Relaxed point defects in BaPb2S3O12 (P1)

Each is one defect in a periodic cell, named by the atoms that it adds and removes. Nearby atoms may have rearranged, and its site needn't be the most stable one. Unless it was free, the lattice is the bulk crystal's, which may come from another functional.

One O vacancy (Ba4O47Pb8S12), relaxed in r2SCAN:
71
Lattice="8.6102 0.0093 0.0089 8.5777 8.8849 0.0075 17.1894 -1.091 12.9338" pbc="T T T"
Pb 4.304 0.917 0.809
Pb 13.817 5.203 0.943
O 11.795 3.845 1.435
O 14.863 8.244 1.363
O 9.732 6.544 1.699
O 8.649 2.099 1.8
O 12.14 6.994 1.767
O 10.611 -0.063 1.895
O 6.248 2.643 1.884
O 7.907 4.4 1.881
S 7.609 3.002 2.325
S 10.816 7.387 2.257
S 14.996 8.094 2.837
S 11.575 3.814 2.96
O 14.721 6.668 3.194
O 16.376 8.409 3.245
O 11.804 2.347 3.372
O 5.405 0.071 3.477
O 12.814 4.53 3.515
O 16.287 2.979 3.826
O 19.363 7.288 3.752
Pb 9.745 1.099 4.315
Ba 17.099 5.717 4.379
Pb 13.892 2.238 4.973
Pb 21.509 6.57 5.073
O 14.747 4.81 5.609
O 11.95 0.428 5.65
O 18.386 3.23 5.881
O 19.366 5.424 5.988
O 23.742 7.741 5.97
O 16.263 1.023 6.139
O 17.55 7.879 6.11
O 20.766 3.49 6.426
S 16.281 -0.408 6.544
S 19.413 4.052 6.561
S 11.96 0.347 7.145
S 15.026 4.811 7.081
O 16.4 5.304 7.291
O 13.247 0.91 7.627
O 14.919 3.41 7.555
O 20.493 7.793 7.561
O 19.426 1.082 7.705
O 22.615 5.648 7.764
O 16.239 -0.475 8.042
O 19.093 4.146 8.014
Ba 17.145 2.216 8.605
Pb 26.859 6.699 8.649
Ba 21.417 3.201 9.356
Pb 22.527 7.727 9.366
O 23.519 1.447 10.034
O 20.504 5.955 9.969
O 18.329 -0.071 10.278
O 20.729 0.436 10.329
O 25.83 4.445 10.26
O 24.844 6.64 10.434
O 23.409 4.694 10.453
O 19.114 2.19 10.61
S 19.407 0.752 10.885
S 24.708 5.209 10.861
S 23.592 1.44 11.521
S 29.031 5.928 11.471
O 29.331 4.534 11.919
O 27.666 6.261 11.896
O 23.357 0.035 11.975
O 24.932 1.865 11.953
O 30.04 6.865 12.005
O 22.51 2.294 12.055
O 24.851 5.151 12.349
O 19.395 0.542 12.355
Pb 26.819 3.58 12.849
Ba 25.76 -1.023 12.911
